Relaxed surfaces of LiSi3FeRh (P-3m1)

Miller indices refer to the conventional cell with roughly a = 4.0 Å, c = 9.8 Å. A slab's termination, or an adsorbate's site, needn't be the most stable one. Unless it was free, the lattice is the bulk crystal's, which may come from another functional.

A (0001) slab (8 Fe, 8 Li, 8 Rh and 24 Si atoms), relaxed in r2SCAN:
48
Lattice="4.0114 0 0 0 6.92 0 0 0 34.4766" pbc="T T F"
Li 2.006 3.409 6.82
Si 0 2.253 8.068
Si 2.006 5.738 8.053
Fe 0 4.568 8.872
Fe 2.006 1.112 8.98
Si 0 6.881 8.969
Si 2.006 3.425 9.389
Rh 0 2.285 10.605
Rh 2.006 5.695 10.615
Si 2.006 1.102 11.302
Si 0 4.578 11.287
Li 0 6.874 12.123
Li 2.006 3.426 12.182
Si 0 2.268 13.08
Si 2.006 5.731 13.084
Rh 2.006 1.122 13.888
Rh 0 4.578 13.899
Si 2.006 3.42 14.91
Si 0 6.878 14.892
Fe 0 2.264 15.604
Fe 2.006 5.731 15.607
Si 2.006 1.117 16.456
Si 0 4.571 16.454
Li 2.006 3.424 17.247
Li 0 6.884 17.229
Si 0 2.271 18.02
Si 2.006 5.737 18.023
Fe 2.006 1.124 18.873
Fe 0 4.577 18.87
Si 2.006 3.43 19.585
Si 0 6.888 19.567
Rh 0 2.265 20.589
Rh 2.006 5.73 20.578
Si 2.006 1.12 21.397
Si 0 4.576 21.393
Li 0 6.882 22.295
Li 2.006 3.434 22.354
Si 0 2.285 23.175
Si 2.006 5.73 23.19
Rh 2.006 1.103 23.872
Rh 0 4.613 23.862
Si 0 6.882 25.088
Fe 0 2.276 25.497
Si 2.006 3.426 25.508
Fe 2.006 5.74 25.605
Si 2.006 1.134 26.409
Si 0 4.57 26.424
Li 0 6.898 27.657

A (0001) slab (8 Fe, 8 Li, 8 Rh and 24 Si atoms), relaxed in r2SCAN with the first 24 atoms held:
48
Lattice="4.0114 0 0 0 6.92 0 0 0 33.6823" pbc="T T F"
Li 2.006 3.436 12.204
Li 0 6.896 12.204
Si 0 2.283 13.076
Si 2.006 5.743 13.076
Rh 2.006 1.135 13.852
Rh 0 4.595 13.852
Si 2.006 3.429 14.927
Si 0 6.889 14.927
Fe 0 2.277 15.593
Fe 2.006 5.737 15.593
Si 2.006 1.115 16.444
Si 0 4.575 16.444
Li 2.006 3.424 17.238
Li 0 6.884 17.238
Si 0 2.273 18.033
Si 2.006 5.733 18.033
Fe 2.006 1.111 18.884
Fe 0 4.571 18.884
Si 2.006 3.418 19.55
Si 0 6.878 19.55
Rh 0 2.253 20.625
Rh 2.006 5.713 20.625
Si 2.006 1.105 21.4
Si 0 4.565 21.4
Li 2.006 3.458 6.791
Li 0 6.918 6.791
Si 0 2.291 8.035
Si 2.006 5.751 8.035
Fe 2.006 1.131 8.892
Fe 0 4.591 8.892
Si 2.006 3.445 9.372
Si 0 6.905 9.372
Rh 0 2.27 10.6
Rh 2.006 5.73 10.6
Si 2.006 1.126 11.301
Si 0 4.586 11.301
Li 2.006 3.413 22.338
Li 0 6.873 22.338
Si 0 2.26 23.2
Si 2.006 5.72 23.2
Rh 2.006 1.11 23.875
Rh 0 4.57 23.875
Si 2.006 3.415 25.431
Si 0 6.874 25.431
Fe 0 2.264 25.602
Fe 2.006 5.724 25.602
Si 2.006 1.108 26.374
Si 0 4.568 26.374
